Relaxed structures: P63mc AlN(11-20) on Pnma YScO3(110)

2 cells of AlN(11-20) on 1 of YScO3(110), with [1-100] along [001]; the film is strained by +0.8% and −2.0% in the plane and +0.4% along its normal. The learned potential PET-MAD placed the film on the substrate, for up to three pairs of terminations. DFT then relaxed up to 6 Å on each side of the interface, with the rest of the substrate held and the rest of the film rigid, and the same atoms of each slab alone.

The interface (48 Al, 48 N, 48 O, 16 Sc and 16 Y atoms), relaxed in r2SCAN+rVV10:
176
Lattice="5.4169 0 0 0 9.7409 0 0 0 50.4" pbc="T T F"
Y 5.351 0.507 6.856
O 0.87 8.279 6.943
O 3.27 0.289 7.023
O 4.695 2.626 7.357
Sc 2.883 2.087 8.024
Sc 0.089 6.872 8.053
O 1.099 0.922 8.613
Y 2.494 8.783 8.731
O 2.053 3.748 8.809
O 4.571 5.413 9.137
O 1.664 6.723 9.188
O 4.662 8.279 9.249
Y 5.416 3.352 9.342
O 3.737 1.365 9.68
Sc 2.766 5.18 10.111
Sc 0 0.304 10.328
O 1.646 8.969 10.829
Y 0.113 6.918 11.114
O 0.691 2.084 11.153
O 3.753 3.736 11.331
O 1.099 4.944 11.441
O 3.413 6.603 11.637
Y 2.809 1.744 11.703
O 4.366 9.477 11.974
Sc 0 3.511 12.531
Sc 2.708 8.382 12.531
O 1.025 7.305 13.112
O 2.006 0.429 13.424
Y 2.606 5.322 13.394
O 4.392 2.051 13.641
O 1.683 3.296 13.735
Y 5.314 0.025 13.983
O 4.715 4.917 13.952
O 3.734 7.782 14.265
Sc 2.708 1.835 14.845
Sc 0 6.705 14.845
O 1.683 5.629 15.425
Y 0.102 3.646 15.708
O 0.702 8.494 15.738
O 3.734 0.374 15.955
O 1.025 1.619 16.049
O 3.41 3.241 16.266
Y 2.811 8.089 16.297
O 4.392 6.106 16.579
Sc 0 0.159 17.159
Sc 2.708 5.029 17.159
O 1.025 3.952 17.739
Y 2.606 1.969 18.022
O 2.006 6.817 18.052
O 4.392 8.439 18.269
O 1.683 9.684 18.363
O 4.715 1.565 18.58
Y 5.314 6.413 18.611
O 3.734 4.43 18.893
Sc 0 3.353 19.473
Sc 2.708 8.223 19.473
O 1.601 2.174 19.993
Y 0.141 0.275 20.32
O 0.72 5.139 20.452
O 3.835 6.819 20.597
O 1.065 8.046 20.731
O 3.442 9.639 20.795
Y 2.847 4.843 21.048
O 4.349 2.83 21.138
Sc 2.737 1.685 21.575
Sc 0.06 6.599 21.925
O 1.129 0.566 22.462
O 1.965 3.246 22.618
Y 2.666 8.576 22.622
O 4.389 5.095 22.884
O 1.895 6.468 22.905
Y 5.287 3.12 23.088
O 3.889 1.031 23.251
O 4.615 7.872 23.418
Sc 0.003 9.572 24.247
Sc 3.13 5.845 24.321
Y 2.402 1.908 24.61
O 2.089 9.26 24.838
O 0.261 1.887 24.967
O 2.521 4.154 25.022
N 3.136 6.9 26.336
Al 3.042 8.777 26.322
N 4.847 9.366 26.353
N 4.959 4.569 26.508
Al 4.948 1.501 26.557
N 3.234 2.087 26.642
Al 3.243 3.93 26.614
Al 4.817 6.318 26.738
Al 0.385 8.861 27.924
N 2.208 9.339 27.946
N 0.484 2.059 28.044
Al 0.471 3.95 27.984
Al 2.235 6.398 27.959
N 0.453 6.989 28.038
Al 2.265 1.48 28.058
N 2.244 4.531 28.063
N 3.156 6.937 29.536
Al 3.133 8.819 29.526
N 4.938 9.38 29.537
Al 4.956 1.522 29.585
N 3.157 2.064 29.61
Al 3.158 3.954 29.595
N 4.968 4.5 29.576
Al 4.958 6.384 29.6
Al 2.249 1.505 31.14
N 0.452 2.063 31.137
Al 0.452 3.949 31.129
N 2.248 4.513 31.139
Al 2.252 6.396 31.116
N 0.447 6.947 31.13
Al 0.433 8.831 31.104
N 2.244 9.361 31.109
Al 4.958 1.517 32.684
N 3.154 2.068 32.684
Al 3.154 3.953 32.683
N 4.956 4.502 32.682
Al 4.958 6.388 32.684
N 3.154 6.938 32.684
Al 3.154 8.823 32.683
N 4.956 9.373 32.682
Al 2.249 1.517 34.241
N 0.446 2.068 34.241
Al 0.445 3.953 34.24
N 2.248 4.502 34.24
Al 2.249 6.388 34.241
N 0.446 6.938 34.241
Al 0.445 8.823 34.24
N 2.248 9.373 34.24
Al 4.958 1.517 35.799
N 3.154 2.068 35.799
Al 3.154 3.953 35.798
N 4.956 4.502 35.798
Al 4.958 6.388 35.799
N 3.154 6.938 35.799
Al 3.154 8.823 35.798
N 4.956 9.373 35.798
Al 2.249 1.517 37.356
N 0.446 2.068 37.357
Al 0.445 3.953 37.355
N 2.248 4.502 37.355
Al 2.249 6.388 37.356
N 0.446 6.938 37.357
Al 0.445 8.823 37.355
N 2.248 9.373 37.355
Al 4.954 1.518 38.908
N 3.155 2.069 38.91
Al 3.155 3.953 38.908
N 4.955 4.505 38.908
Al 4.954 6.388 38.908
N 3.155 6.94 38.91
Al 3.155 8.823 38.908
N 4.955 9.375 38.908
Al 2.242 1.518 40.448
Al 0.449 3.953 40.447
Al 2.242 6.388 40.448
Al 0.449 8.823 40.447
N 0.436 2.065 40.469
N 2.256 4.5 40.469
N 0.436 6.935 40.469
N 2.256 9.371 40.469
N 3.151 2.078 42.026
N 4.957 4.514 42.023
N 3.151 6.949 42.026
N 4.957 9.384 42.023
Al 4.942 1.526 42.063
Al 3.165 3.961 42.063
Al 4.942 6.396 42.063
Al 3.165 8.831 42.063
Al 2.086 1.429 43.388
Al 0.602 3.865 43.388
Al 2.086 6.299 43.388
Al 0.602 8.736 43.388
N 0.436 2.103 43.562
N 2.253 4.538 43.562
N 0.436 6.973 43.562
N 2.253 9.408 43.562

The strained slab of P63mc AlN(11-20) alone (48 Al and 48 N atoms), relaxed in r2SCAN+rVV10:
96
Lattice="5.4169 0 0 0 9.7409 0 0 0 30.24" pbc="T T F"
N 3.147 2.104 6.564
N 4.965 4.539 6.564
N 3.147 6.974 6.564
N 4.965 9.409 6.564
Al 4.803 1.434 6.735
Al 3.309 3.869 6.735
Al 4.803 6.305 6.735
Al 3.309 8.74 6.735
Al 2.238 1.529 8.067
N 0.446 2.082 8.109
Al 0.458 3.964 8.067
N 2.25 4.517 8.109
Al 2.238 6.4 8.067
N 0.446 6.952 8.109
Al 0.458 8.835 8.067
N 2.25 9.388 8.109
Al 4.954 1.521 9.681
N 3.147 2.069 9.666
Al 3.16 3.957 9.681
N 4.966 4.505 9.665
Al 4.954 6.392 9.681
N 3.147 6.94 9.666
Al 3.16 8.827 9.681
N 4.966 9.375 9.665
Al 2.25 1.522 11.224
N 0.448 2.072 11.229
Al 0.447 3.957 11.223
N 2.249 4.508 11.229
Al 2.25 6.393 11.224
N 0.448 6.943 11.229
Al 0.447 8.828 11.223
N 2.249 9.378 11.229
Al 4.96 1.521 12.784
N 3.156 2.072 12.784
Al 3.156 3.957 12.783
N 4.958 4.506 12.783
Al 4.96 6.392 12.784
N 3.156 6.942 12.784
Al 3.156 8.827 12.783
N 4.958 9.377 12.783
Al 2.251 1.521 14.342
N 0.448 2.072 14.342
Al 0.447 3.957 14.341
N 2.25 4.506 14.34
Al 2.251 6.392 14.342
N 0.448 6.942 14.342
Al 0.447 8.827 14.341
N 2.25 9.377 14.34
Al 4.96 1.521 15.899
N 3.156 2.072 15.899
Al 3.156 3.957 15.898
N 4.958 4.506 15.898
Al 4.96 6.392 15.899
N 3.156 6.942 15.899
Al 3.156 8.827 15.898
N 4.958 9.377 15.898
Al 2.251 1.521 17.457
N 0.448 2.072 17.457
Al 0.447 3.957 17.456
N 2.25 4.506 17.456
Al 2.251 6.392 17.457
N 0.448 6.942 17.457
Al 0.447 8.827 17.456
N 2.25 9.377 17.456
Al 4.956 1.522 19.009
N 3.157 2.073 19.01
Al 3.157 3.957 19.008
N 4.957 4.508 19.008
Al 4.956 6.392 19.009
N 3.157 6.944 19.01
Al 3.157 8.827 19.008
N 4.957 9.379 19.008
Al 2.244 1.522 20.549
Al 0.452 3.957 20.547
Al 2.244 6.392 20.549
Al 0.452 8.827 20.547
N 0.438 2.069 20.569
N 2.258 4.504 20.569
N 0.438 6.939 20.569
N 2.258 9.375 20.569
N 3.153 2.082 22.126
N 4.959 4.518 22.124
N 3.153 6.953 22.126
N 4.959 9.388 22.124
Al 4.944 1.53 22.163
Al 3.167 3.965 22.164
Al 4.944 6.4 22.163
Al 3.167 8.835 22.164
Al 2.088 1.433 23.489
Al 0.604 3.869 23.488
Al 2.088 6.303 23.489
Al 0.604 8.74 23.488
N 0.438 2.107 23.662
N 2.255 4.542 23.663
N 0.438 6.978 23.662
N 2.255 9.412 23.663

The interface (48 Al, 48 N, 48 O, 16 Sc and 16 Y atoms), relaxed in r2SCAN+rVV10:
176
Lattice="5.4169 0 0 0 9.7409 0 0 0 50.4" pbc="T T F"
O 0.704 5.636 6.867
Y 2.659 5.24 7.433
O 3.444 7.277 7.398
O 3.901 3.228 7.577
Sc 5.254 6.801 8.116
Sc 2.573 2.067 8.396
O 1.339 0.5 8.616
O 1.793 3.787 9.086
Y 2.679 8.495 9.098
O 4.268 5.472 9.35
Y 5.088 3.46 9.511
O 1.553 6.61 9.451
O 4.783 8.318 9.612
O 3.813 1.438 9.819
Sc 0.12 0.326 10.374
Sc 2.597 5.182 10.549
O 1.699 8.982 11.109
O 0.749 2.133 11.266
Y 0.076 7.031 11.344
O 3.719 3.709 11.555
O 1.009 5.007 11.785
Y 2.847 1.656 11.926
O 3.377 6.596 11.893
O 4.395 9.485 12.176
Sc 0 3.511 12.784
Sc 2.708 8.382 12.784
O 1.025 7.305 13.365
Y 2.606 5.322 13.647
O 2.006 0.429 13.677
O 4.392 2.051 13.894
O 1.683 3.296 13.988
Y 5.314 0.025 14.236
O 4.715 4.917 14.205
O 3.734 7.782 14.518
Sc 2.708 1.835 15.098
Sc 0 6.705 15.098
O 1.683 5.629 15.679
Y 0.102 3.646 15.961
O 0.702 8.494 15.991
O 3.734 0.374 16.208
O 1.025 1.619 16.302
O 3.41 3.241 16.519
Y 2.811 8.089 16.55
O 4.392 6.106 16.832
Sc 0 0.159 17.412
Sc 2.708 5.029 17.412
O 1.025 3.952 17.993
Y 2.606 1.969 18.275
O 2.006 6.817 18.305
O 4.392 8.439 18.522
O 1.683 9.684 18.616
O 4.715 1.565 18.833
Y 5.314 6.413 18.864
O 3.734 4.43 19.146
Sc 0 3.353 19.726
Sc 2.708 8.223 19.726
O 1.704 2.257 20.334
O 0.704 5.136 20.571
Y 0.069 0.34 20.686
O 3.751 6.772 20.775
O 1.035 8.043 20.914
Y 2.812 4.77 21.163
O 3.374 9.61 21.299
O 4.467 2.591 21.43
Sc 0.001 6.571 21.93
Sc 2.708 1.689 22.019
O 0.944 0.846 22.798
O 2.189 3.443 22.855
O 4.437 5.015 22.958
Y 2.638 8.181 23.036
O 1.711 6.211 23.053
O 4.802 8.133 23.273
Y 0.109 3.051 23.427
Sc 2.875 4.78 24.316
Sc 5.244 0.022 24.486
O 4.063 1.705 24.513
O 1.392 8.631 24.839
Y 0.294 6.558 24.899
O 0.894 4.407 25.033
O 3.574 6.55 25.009
Al 3.351 1.381 26.257
N 1.53 1.797 26.305
N 3.701 9.257 26.29
N 3.282 4.269 26.433
Al 1.52 3.633 26.526
Al 1.936 8.619 26.541
Al 3.204 6.116 26.691
N 1.55 6.807 26.725
Al 0.696 1.315 27.905
N 4.285 1.862 27.889
Al 4.251 3.724 27.95
Al 4.439 8.665 27.919
N 0.628 4.278 28.034
N 4.3 6.755 28.032
N 0.819 9.197 27.969
Al 0.649 6.159 28.141
Al 3.41 1.312 29.484
N 1.597 1.858 29.513
N 3.381 4.302 29.542
N 3.465 9.167 29.498
Al 1.581 3.729 29.565
Al 3.39 6.192 29.6
N 1.601 6.742 29.635
Al 1.649 8.631 29.555
Al 0.705 1.319 31.088
N 4.306 1.854 31.076
Al 4.299 3.737 31.095
N 0.683 4.292 31.118
Al 0.69 6.176 31.148
N 4.319 6.746 31.123
Al 4.332 8.637 31.093
N 0.72 9.18 31.102
Al 3.412 1.315 32.664
N 1.608 1.865 32.664
Al 1.608 3.75 32.663
N 3.411 4.3 32.663
Al 3.412 6.185 32.664
N 1.608 6.736 32.664
Al 1.608 8.62 32.663
N 3.411 9.17 32.663
Al 0.704 1.315 34.222
N 4.317 1.865 34.222
Al 4.316 3.75 34.221
N 0.702 4.3 34.22
Al 0.704 6.185 34.222
N 4.317 6.736 34.222
Al 4.316 8.62 34.221
N 0.702 9.17 34.22
Al 3.412 1.315 35.779
N 1.608 1.865 35.779
Al 1.608 3.75 35.778
N 3.411 4.3 35.778
Al 3.412 6.185 35.779
N 1.608 6.736 35.779
Al 1.608 8.62 35.778
N 3.411 9.17 35.778
Al 0.704 1.315 37.337
N 4.317 1.865 37.337
Al 4.316 3.75 37.336
N 0.702 4.3 37.336
Al 0.704 6.185 37.337
N 4.317 6.736 37.337
Al 4.316 8.62 37.336
N 0.702 9.17 37.336
Al 3.409 1.315 38.889
N 1.609 1.867 38.89
Al 1.609 3.75 38.888
N 3.409 4.302 38.889
Al 3.409 6.186 38.889
N 1.609 6.737 38.89
Al 1.609 8.621 38.888
N 3.409 9.172 38.889
Al 0.696 1.315 40.429
N 4.307 1.862 40.45
Al 4.321 3.75 40.427
N 0.71 4.298 40.449
Al 0.696 6.186 40.429
N 4.307 6.733 40.45
Al 4.321 8.62 40.427
N 0.71 9.168 40.449
Al 3.397 1.323 42.044
N 1.605 1.876 42.006
Al 1.619 3.758 42.044
N 3.411 4.311 42.004
Al 3.397 6.194 42.044
N 1.605 6.746 42.006
Al 1.619 8.629 42.044
N 3.411 9.182 42.004
Al 0.541 1.226 43.369
Al 4.473 3.663 43.368
Al 0.541 6.097 43.369
Al 4.473 8.533 43.368
N 4.307 1.901 43.542
N 0.708 4.335 43.543
N 4.307 6.771 43.542
N 0.708 9.206 43.543
